Relaxed structures from a DFT study of interstitial O at the prismatic ⟨a⟩ edge dislocation in Ru (P63/mmc)

They can include metastable forms and reference structures, such as a clean host or a free molecule. Learned potentials proposed many of the starting structures, and made any amorphous part.

The defect in the dipole's cell (ORu648), relaxed in PBEsol with the first 422 atoms held:
649
Lattice="36.5623 0 0 1.2785 27.9945 0 0 0 8.4954" pbc="T T T"
Ru 33.139 1.44 0.001
Ru 16.396 1.511 0.001
Ru 13.59 1.647 0.001
Ru 35.95 1.571 0.001
Ru 2.203 1.706 0.001
Ru 5.069 1.844 0.001
Ru 10.767 1.772 0.001
Ru 7.897 1.909 0.001
Ru 20.654 3.629 0.001
Ru 28.887 3.576 0.001
Ru 17.89 3.741 0.001
Ru 31.65 3.666 0.001
Ru 34.426 3.784 0.001
Ru 0.657 3.914 0.001
Ru 15.121 3.865 0.001
Ru 12.313 3.998 0.001
Ru 3.474 4.056 0.001
Ru 9.509 4.143 0.001
Ru 6.395 4.243 0.001
Ru 22.066 5.915 0.001
Ru 24.777 5.869 0.001
Ru 27.488 5.876 0.001
Ru 30.207 5.932 0.001
Ru 19.352 6 0.001
Ru 32.933 6.026 0.001
Ru 16.627 6.112 0.001
Ru 35.669 6.143 0.001
Ru 13.882 6.231 0.001
Ru 1.887 6.271 0.001
Ru 4.671 6.44 0
Ru 8.126 6.424 0.002
Ru 11.076 6.373 0.001
Ru 23.445 8.224 0.001
Ru 26.122 8.202 0.002
Ru 28.802 8.229 0.001
Ru 20.774 8.295 0.001
Ru 31.477 8.304 0.001
Ru 18.115 8.397 0.001
Ru 34.137 8.417 0.001
Ru 15.479 8.521 0.001
Ru 36.764 8.554 0.001
Ru 2.775 8.739 0.001
Ru 12.884 8.674 0.001
Ru 5.314 8.927 0
Ru 10.343 8.872 0.001
Ru 7.816 8.973 0
Ru 24.787 10.545 0.002
Ru 27.44 10.544 0.001
Ru 22.142 10.601 0.001
Ru 30.089 10.6 0.002
Ru 19.509 10.702 0.001
Ru 32.725 10.705 0.001
Ru 16.89 10.828 0.001
Ru 35.343 10.842 0.001
Ru 1.378 11.002 0.001
Ru 14.286 10.968 0.001
Ru 11.699 11.111 0
Ru 3.963 11.15 0
Ru 9.12 11.232 0
Ru 6.54 11.268 0
Ru 18.256 13.143 0.001
Ru 33.964 13.14 0.001
Ru 15.657 13.281 0.001
Ru 36.562 13.297 0.001
Ru 2.6 13.446 0.001
Ru 13.059 13.422 0.001
Ru 10.453 13.534 0
Ru 5.211 13.555 0
Ru 7.834 13.588 0
Ru 17.01 15.596 0.001
Ru 35.2 15.591 0.001
Ru 1.245 15.732 0.001
Ru 14.404 15.726 0.001
Ru 3.868 15.844 0.001
Ru 11.784 15.834 0.001
Ru 6.508 15.903 0
Ru 9.151 15.898 0
Ru 15.769 18.034 0.001
Ru 36.43 18.025 0.001
Ru 2.503 18.141 0.001
Ru 13.133 18.141 0.001
Ru 5.159 18.216 0.001
Ru 7.822 18.243 0
Ru 10.483 18.217 0.001
Ru 1.092 20.422 0.001
Ru 14.523 20.439 0.001
Ru 3.776 20.514 0.001
Ru 11.845 20.524 0.001
Ru 6.469 20.566 0.001
Ru 9.158 20.57 0.001
Ru 2.343 22.786 0.001
Ru 13.249 22.813 0.001
Ru 5.077 22.868 0.001
Ru 7.804 22.904 0.001
Ru 10.526 22.884 0.001
Ru 37.432 25.022 0.001
Ru 3.651 25.136 0.001
Ru 14.694 25.067 0.001
Ru 6.417 25.216 0.001
Ru 9.171 25.229 0.001
Ru 11.925 25.176 0.001
Ru 35.924 27.229 0.001
Ru 16.175 27.292 0.001
Ru 2.173 27.36 0.001
Ru 13.38 27.418 0.001
Ru 4.981 27.483 0.001
Ru 10.567 27.534 0.001
Ru 7.786 27.562 0.001
Ru 14.957 0.839 2.125
Ru 34.579 0.771 2.125
Ru 0.827 0.902 2.125
Ru 3.659 1.037 2.125
Ru 12.157 0.965 2.125
Ru 6.496 1.134 2.125
Ru 9.307 1.102 2.125
Ru 19.245 2.928 2.125
Ru 30.288 2.863 2.125
Ru 16.472 3.05 2.125
Ru 33.07 2.978 2.125
Ru 35.86 3.106 2.125
Ru 2.108 3.243 2.125
Ru 13.678 3.187 2.125
Ru 10.872 3.315 2.124
Ru 4.968 3.399 2.125
Ru 7.934 3.515 2.124
Ru 23.413 5.112 2.125
Ru 26.134 5.093 2.125
Ru 28.861 5.13 2.125
Ru 20.689 5.183 2.125
Ru 31.595 5.213 2.125
Ru 17.957 5.288 2.125
Ru 34.339 5.323 2.125
Ru 0.541 5.446 2.125
Ru 15.217 5.404 2.125
Ru 12.43 5.527 2.125
Ru 3.346 5.568 2.125
Ru 6.318 5.638 2.125
Ru 9.603 5.611 2.124
Ru 24.779 7.427 2.125
Ru 27.469 7.432 2.125
Ru 22.092 7.472 2.125
Ru 30.161 7.484 2.125
Ru 19.414 7.556 2.125
Ru 32.845 7.577 2.125
Ru 16.748 7.666 2.125
Ru 35.508 7.695 2.125
Ru 1.57 7.84 2.125
Ru 14.112 7.795 2.125
Ru 4.108 8.04 2.125
Ru 6.596 8.019 2.122
Ru 11.534 7.96 2.124
Ru 9.025 8.075 2.125
Ru 23.453 9.779 2.125
Ru 26.115 9.755 2.125
Ru 28.778 9.782 2.125
Ru 20.803 9.855 2.125
Ru 31.433 9.858 2.125
Ru 18.169 9.961 2.125
Ru 34.069 9.974 2.125
Ru 15.552 10.085 2.125
Ru 36.681 10.11 2.125
Ru 12.957 10.219 2.124
Ru 2.706 10.267 2.124
Ru 5.28 10.43 2.124
Ru 10.38 10.374 2.124
Ru 7.823 10.495 2.124
Ru 19.533 12.269 2.125
Ru 32.691 12.267 2.125
Ru 16.926 12.399 2.125
Ru 35.298 12.409 2.125
Ru 14.328 12.541 2.125
Ru 1.331 12.571 2.125
Ru 3.927 12.704 2.124
Ru 11.735 12.678 2.124
Ru 6.529 12.803 2.124
Ru 9.135 12.777 2.124
Ru 15.679 14.852 2.125
Ru 36.534 14.86 2.125
Ru 2.579 14.997 2.124
Ru 13.073 14.981 2.124
Ru 5.198 15.096 2.124
Ru 7.83 15.126 2.124
Ru 10.457 15.081 2.124
Ru 1.212 17.295 2.125
Ru 14.427 17.294 2.125
Ru 3.847 17.399 2.124
Ru 11.796 17.395 2.124
Ru 6.497 17.454 2.124
Ru 9.149 17.451 2.124
Ru 2.46 19.695 2.125
Ru 13.163 19.7 2.124
Ru 5.136 19.769 2.124
Ru 7.815 19.795 2.124
Ru 10.493 19.772 2.124
Ru 1.005 21.973 2.125
Ru 14.585 21.995 2.125
Ru 3.73 22.066 2.125
Ru 6.45 22.121 2.124
Ru 9.16 22.127 2.124
Ru 11.872 22.081 2.124
Ru 2.289 24.333 2.125
Ru 5.052 24.422 2.124
Ru 10.537 24.442 2.125
Ru 13.284 24.367 2.125
Ru 7.796 24.463 2.124
Ru 14.748 26.611 2.125
Ru 37.363 26.559 2.125
Ru 3.606 26.682 2.125
Ru 11.949 26.733 2.125
Ru 6.4 26.777 2.125
Ru 9.174 26.795 2.124
Ru 33.139 1.44 4.249
Ru 16.396 1.511 4.249
Ru 13.59 1.647 4.249
Ru 35.95 1.571 4.249
Ru 2.203 1.706 4.249
Ru 5.069 1.844 4.248
Ru 10.767 1.772 4.249
Ru 7.897 1.909 4.248
Ru 20.654 3.629 4.249
Ru 28.887 3.576 4.249
Ru 17.89 3.741 4.249
Ru 31.65 3.666 4.249
Ru 34.426 3.784 4.249
Ru 0.657 3.914 4.249
Ru 15.121 3.864 4.249
Ru 12.313 3.998 4.249
Ru 3.474 4.056 4.248
Ru 9.509 4.143 4.249
Ru 6.395 4.243 4.249
Ru 22.066 5.915 4.249
Ru 24.777 5.869 4.249
Ru 27.488 5.876 4.249
Ru 30.207 5.932 4.249
Ru 19.352 6 4.249
Ru 32.933 6.026 4.249
Ru 16.627 6.112 4.249
Ru 35.669 6.143 4.249
Ru 13.882 6.231 4.248
Ru 1.887 6.271 4.248
Ru 4.671 6.439 4.248
Ru 8.126 6.424 4.25
Ru 11.076 6.373 4.249
Ru 23.445 8.224 4.249
Ru 26.122 8.202 4.249
Ru 28.802 8.229 4.249
Ru 20.774 8.295 4.249
Ru 31.477 8.304 4.249
Ru 18.115 8.397 4.249
Ru 34.137 8.417 4.249
Ru 15.479 8.521 4.249
Ru 36.764 8.554 4.249
Ru 2.775 8.739 4.248
Ru 12.884 8.674 4.248
Ru 5.314 8.927 4.248
Ru 10.343 8.872 4.249
Ru 7.816 8.973 4.247
Ru 24.787 10.545 4.249
Ru 27.44 10.544 4.249
Ru 22.142 10.601 4.249
Ru 30.089 10.6 4.249
Ru 19.509 10.702 4.249
Ru 32.725 10.705 4.249
Ru 16.89 10.828 4.249
Ru 35.343 10.842 4.249
Ru 1.378 11.002 4.248
Ru 14.286 10.968 4.249
Ru 11.699 11.111 4.248
Ru 3.963 11.15 4.248
Ru 9.12 11.232 4.248
Ru 6.54 11.268 4.248
Ru 18.256 13.143 4.249
Ru 33.964 13.14 4.249
Ru 15.657 13.281 4.249
Ru 36.562 13.297 4.249
Ru 2.6 13.446 4.248
Ru 13.059 13.422 4.248
Ru 10.453 13.534 4.248
Ru 5.211 13.555 4.248
Ru 7.834 13.588 4.248
Ru 17.01 15.596 4.249
Ru 35.2 15.591 4.249
Ru 1.245 15.732 4.248
Ru 14.404 15.726 4.248
Ru 3.868 15.844 4.248
Ru 11.784 15.834 4.248
Ru 6.508 15.903 4.248
Ru 9.151 15.898 4.248
Ru 15.769 18.034 4.249
Ru 36.43 18.025 4.249
Ru 2.503 18.141 4.248
Ru 13.133 18.141 4.248
Ru 5.159 18.216 4.248
Ru 7.822 18.243 4.248
Ru 10.483 18.217 4.248
Ru 1.092 20.422 4.249
Ru 14.523 20.439 4.248
Ru 3.776 20.514 4.248
Ru 11.845 20.524 4.248
Ru 6.469 20.566 4.248
Ru 9.158 20.57 4.248
Ru 2.343 22.786 4.249
Ru 13.249 22.813 4.248
Ru 5.077 22.868 4.248
Ru 7.804 22.904 4.248
Ru 10.526 22.884 4.248
Ru 37.432 25.022 4.249
Ru 3.651 25.136 4.249
Ru 14.694 25.067 4.249
Ru 6.417 25.216 4.248
Ru 9.171 25.229 4.248
Ru 11.925 25.176 4.248
Ru 35.924 27.229 4.249
Ru 16.175 27.292 4.249
Ru 2.173 27.36 4.249
Ru 13.38 27.418 4.249
Ru 4.981 27.483 4.249
Ru 10.567 27.534 4.248
Ru 7.786 27.562 4.248
Ru 14.957 0.839 6.372
Ru 34.579 0.771 6.373
Ru 0.827 0.902 6.372
Ru 3.659 1.037 6.372
Ru 12.157 0.965 6.373
Ru 6.496 1.134 6.372
Ru 9.307 1.102 6.372
Ru 19.245 2.928 6.373
Ru 30.288 2.863 6.373
Ru 16.472 3.05 6.373
Ru 33.07 2.978 6.373
Ru 35.86 3.106 6.372
Ru 2.108 3.243 6.372
Ru 13.678 3.187 6.373
Ru 10.872 3.315 6.372
Ru 4.968 3.399 6.372
Ru 7.934 3.515 6.372
Ru 23.413 5.112 6.373
Ru 26.134 5.093 6.373
Ru 28.861 5.13 6.373
Ru 20.689 5.183 6.373
Ru 31.595 5.213 6.373
Ru 17.957 5.288 6.373
Ru 34.339 5.323 6.372
Ru 0.541 5.446 6.372
Ru 15.217 5.404 6.373
Ru 12.43 5.527 6.373
Ru 3.346 5.568 6.373
Ru 6.318 5.638 6.373
Ru 9.602 5.611 6.372
Ru 24.779 7.427 6.373
Ru 27.469 7.432 6.373
Ru 22.092 7.472 6.373
Ru 30.161 7.484 6.373
Ru 19.414 7.556 6.373
Ru 32.845 7.577 6.372
Ru 16.748 7.666 6.373
Ru 35.508 7.695 6.373
Ru 1.57 7.84 6.373
Ru 14.112 7.795 6.372
Ru 4.108 8.04 6.372
Ru 6.596 8.019 6.37
Ru 11.534 7.96 6.372
Ru 9.025 8.075 6.372
Ru 23.453 9.779 6.373
Ru 26.115 9.755 6.373
Ru 28.778 9.782 6.373
Ru 20.803 9.855 6.373
Ru 31.433 9.858 6.373
Ru 18.169 9.961 6.373
Ru 34.069 9.974 6.373
Ru 15.552 10.085 6.372
Ru 36.681 10.11 6.372
Ru 12.957 10.219 6.372
Ru 2.706 10.267 6.372
Ru 5.28 10.43 6.371
Ru 10.38 10.374 6.372
Ru 7.823 10.495 6.371
Ru 19.533 12.269 6.373
Ru 32.691 12.267 6.373
Ru 16.926 12.399 6.372
Ru 35.298 12.409 6.372
Ru 14.328 12.541 6.372
Ru 1.331 12.571 6.372
Ru 3.927 12.704 6.372
Ru 11.735 12.678 6.372
Ru 6.529 12.803 6.371
Ru 9.135 12.777 6.371
Ru 15.679 14.852 6.372
Ru 36.534 14.86 6.372
Ru 2.579 14.997 6.372
Ru 13.073 14.981 6.372
Ru 5.198 15.096 6.371
Ru 7.83 15.126 6.372
Ru 10.457 15.081 6.371
Ru 1.212 17.295 6.372
Ru 14.427 17.294 6.372
Ru 3.847 17.399 6.372
Ru 11.796 17.395 6.372
Ru 6.497 17.454 6.372
Ru 9.149 17.451 6.372
Ru 2.46 19.695 6.372
Ru 13.163 19.7 6.372
Ru 5.136 19.769 6.372
Ru 7.815 19.795 6.372
Ru 10.493 19.772 6.372
Ru 1.005 21.973 6.372
Ru 14.585 21.995 6.372
Ru 3.73 22.066 6.372
Ru 6.45 22.121 6.372
Ru 9.16 22.127 6.372
Ru 11.872 22.081 6.372
Ru 2.289 24.333 6.372
Ru 5.052 24.422 6.372
Ru 10.537 24.442 6.372
Ru 13.284 24.367 6.372
Ru 7.796 24.463 6.372
Ru 14.748 26.611 6.372
Ru 37.363 26.559 6.372
Ru 3.606 26.682 6.372
Ru 11.949 26.733 6.372
Ru 6.4 26.777 6.372
Ru 9.174 26.795 6.372
Ru 24.768 1.191 0.001
Ru 27.541 1.217 0.001
Ru 21.996 1.252 0.002
Ru 30.341 1.323 0.001
Ru 19.191 1.385 0.001
Ru 23.402 3.549 0.001
Ru 26.141 3.53 0.001
Ru 23.479 12.914 0.001
Ru 26.107 12.872 0.001
Ru 28.737 12.906 0.001
Ru 20.863 13.013 0.001
Ru 31.356 13.004 0.001
Ru 24.798 15.214 0.001
Ru 27.406 15.202 0.001
Ru 22.197 15.311 0.001
Ru 30.01 15.293 0
Ru 19.606 15.448 0.002
Ru 32.604 15.43 0
Ru 20.969 17.771 0
Ru 18.379 17.906 0.002
Ru 33.817 17.888 0
Ru 24.886 19.931 0.048
Ru 19.811 20.199 0.001
Ru 17.18 20.327 0.001
Ru 34.996 20.302 0
Ru 27.763 22.329 0.018
Ru 21.467 22.462 0.009
Ru 18.703 22.592 0.001
Ru 15.975 22.708 0.001
Ru 36.171 22.677 0
Ru 26.053 24.46 0.022
Ru 29.026 24.622 0
Ru 23.046 24.68 0.004
Ru 20.249 24.81 0
Ru 17.458 24.948 0.002
Ru 34.657 24.899 0
Ru 27.44 26.847 0
Ru 24.649 26.864 0.002
Ru 21.777 27.031 0.001
Ru 30.306 26.975 0
Ru 33.123 27.103 0
Ru 18.977 27.159 0.002
Ru 27.361 19.896 0.066
Ru 24.281 22.394 0.058
Ru 23.38 0.443 2.127
Ru 26.153 0.424 2.127
Ru 28.971 0.525 2.123
Ru 20.557 0.579 2.125
Ru 31.771 0.644 2.124
Ru 17.764 0.705 2.125
Ru 22.017 2.813 2.125
Ru 24.769 2.761 2.126
Ru 27.521 2.779 2.125
Ru 24.786 12.098 2.125
Ru 27.43 12.096 2.125
Ru 22.152 12.161 2.125
Ru 30.068 12.156 2.125
Ru 26.101 14.41 2.124
Ru 28.725 14.447 2.124
Ru 23.48 14.458 2.125
Ru 20.873 14.568 2.125
Ru 31.336 14.553 2.124
Ru 18.277 14.711 2.125
Ru 33.935 14.704 2.125
Ru 27.391 16.736 2.129
Ru 24.808 16.756 2.128
Ru 29.972 16.849 2.123
Ru 22.228 16.877 2.123
Ru 19.642 17.019 2.125
Ru 32.558 16.997 2.124
Ru 17.043 17.165 2.125
Ru 35.156 17.157 2.125
Ru 26.106 19.02 2.127
Ru 23.569 19.105 2.112
Ru 28.633 19.062 2.117
Ru 21.037 19.316 2.127
Ru 31.159 19.277 2.123
Ru 33.737 19.445 2.125
Ru 18.447 19.47 2.126
Ru 15.818 19.596 2.125
Ru 36.364 19.58 2.125
Ru 29.389 21.536 2.115
Ru 22.764 21.59 2.117
Ru 32.096 21.733 2.118
Ru 20.028 21.763 2.123
Ru 17.295 21.881 2.124
Ru 34.852 21.853 2.123
Ru 27.671 23.775 2.111
Ru 24.386 23.854 2.127
Ru 21.605 23.998 2.127
Ru 30.495 23.955 2.118
Ru 18.806 24.134 2.126
Ru 33.309 24.091 2.123
Ru 36.083 24.215 2.124
Ru 16.043 24.255 2.125
Ru 26.053 26.045 2.136
Ru 23.166 26.218 2.126
Ru 28.899 26.165 2.119
Ru 31.756 26.3 2.122
Ru 20.342 26.35 2.125
Ru 34.561 26.433 2.124
Ru 17.539 26.486 2.125
Ru 25.878 21.605 2.322
Ru 21.996 1.249 4.25
Ru 24.768 1.19 4.25
Ru 27.541 1.215 4.248
Ru 30.342 1.324 4.248
Ru 19.191 1.385 4.25
Ru 23.403 3.548 4.249
Ru 26.14 3.53 4.249
Ru 23.478 12.912 4.249
Ru 26.107 12.871 4.249
Ru 28.738 12.905 4.249
Ru 20.863 13.013 4.25
Ru 31.356 13.005 4.249
Ru 27.406 15.201 4.25
Ru 22.196 15.312 4.248
Ru 30.01 15.294 4.249
Ru 19.606 15.449 4.248
Ru 32.603 15.431 4.248
Ru 28.65 17.58 4.25
Ru 31.228 17.738 4.247
Ru 20.97 17.768 4.249
Ru 18.379 17.906 4.249
Ru 33.816 17.887 4.248
Ru 24.884 19.899 4.206
Ru 27.313 19.927 4.211
Ru 19.812 20.201 4.247
Ru 32.367 20.169 4.247
Ru 17.181 20.328 4.249
Ru 34.995 20.303 4.247
Ru 27.866 22.345 4.186
Ru 24.194 22.366 4.211
Ru 30.664 22.429 4.243
Ru 21.452 22.459 4.248
Ru 18.7 22.591 4.249
Ru 33.43 22.556 4.246
Ru 15.975 22.708 4.249
Ru 36.17 22.677 4.248
Ru 29.055 24.643 4.241
Ru 31.857 24.765 4.247
Ru 17.457 24.948 4.248
Ru 34.659 24.899 4.247
Ru 27.447 26.836 4.248
Ru 24.643 26.856 4.249
Ru 30.308 26.981 4.246
Ru 33.123 27.103 4.247
Ru 18.976 27.159 4.249
Ru 24.798 15.214 4.25
Ru 26.1 17.5 4.252
Ru 23.545 17.608 4.252
Ru 22.386 20.025 4.255
Ru 29.813 19.972 4.25
Ru 26.05 24.385 4.258
Ru 23.027 24.689 4.25
Ru 20.249 24.812 4.251
Ru 21.776 27.033 4.252
Ru 26.029 21.668 5.791
Ru 27.694 23.785 6.346
Ru 23.379 0.441 6.372
Ru 26.154 0.422 6.371
Ru 28.97 0.524 6.373
Ru 20.561 0.575 6.374
Ru 31.77 0.643 6.372
Ru 17.764 0.704 6.373
Ru 22.018 2.812 6.372
Ru 24.768 2.76 6.373
Ru 27.521 2.778 6.372
Ru 24.786 12.099 6.373
Ru 27.43 12.097 6.373
Ru 22.153 12.162 6.373
Ru 30.067 12.157 6.372
Ru 26.101 14.411 6.374
Ru 28.724 14.449 6.372
Ru 23.481 14.46 6.372
Ru 20.875 14.57 6.373
Ru 31.335 14.556 6.372
Ru 18.278 14.712 6.373
Ru 33.934 14.705 6.372
Ru 27.387 16.745 6.375
Ru 24.808 16.761 6.376
Ru 22.229 16.881 6.373
Ru 29.969 16.855 6.371
Ru 19.642 17.019 6.373
Ru 32.557 16.998 6.371
Ru 17.043 17.165 6.373
Ru 35.156 17.157 6.372
Ru 23.586 19.121 6.378
Ru 26.099 19.065 6.351
Ru 28.606 19.084 6.37
Ru 21.04 19.318 6.372
Ru 31.153 19.276 6.367
Ru 33.734 19.446 6.369
Ru 18.449 19.471 6.372
Ru 15.818 19.596 6.372
Ru 36.363 19.58 6.372
Ru 29.384 21.549 6.37
Ru 22.733 21.587 6.375
Ru 32.1 21.734 6.371
Ru 20.032 21.765 6.375
Ru 17.296 21.881 6.374
Ru 34.85 21.854 6.372
Ru 24.389 23.827 6.356
Ru 21.612 23.995 6.379
Ru 30.489 23.956 6.373
Ru 18.803 24.133 6.373
Ru 33.312 24.09 6.37
Ru 36.082 24.216 6.372
Ru 16.045 24.255 6.373
Ru 26.05 26.039 6.369
Ru 23.178 26.2 6.377
Ru 28.9 26.159 6.375
Ru 31.758 26.301 6.372
Ru 20.337 26.351 6.374
Ru 34.561 26.433 6.372
Ru 17.541 26.486 6.373
O 25.967 21.59 7.77
Ru 26.101 17.511 8.49
Ru 23.55 17.612 8.494
Ru 28.653 17.581 8.492
Ru 31.231 17.738 8.493
Ru 22.377 20.014 8.493
Ru 29.832 19.965 8.48
Ru 32.376 20.164 8.493
Ru 30.646 22.429 8.494
Ru 33.43 22.557 8.494
Ru 31.859 24.762 8.492
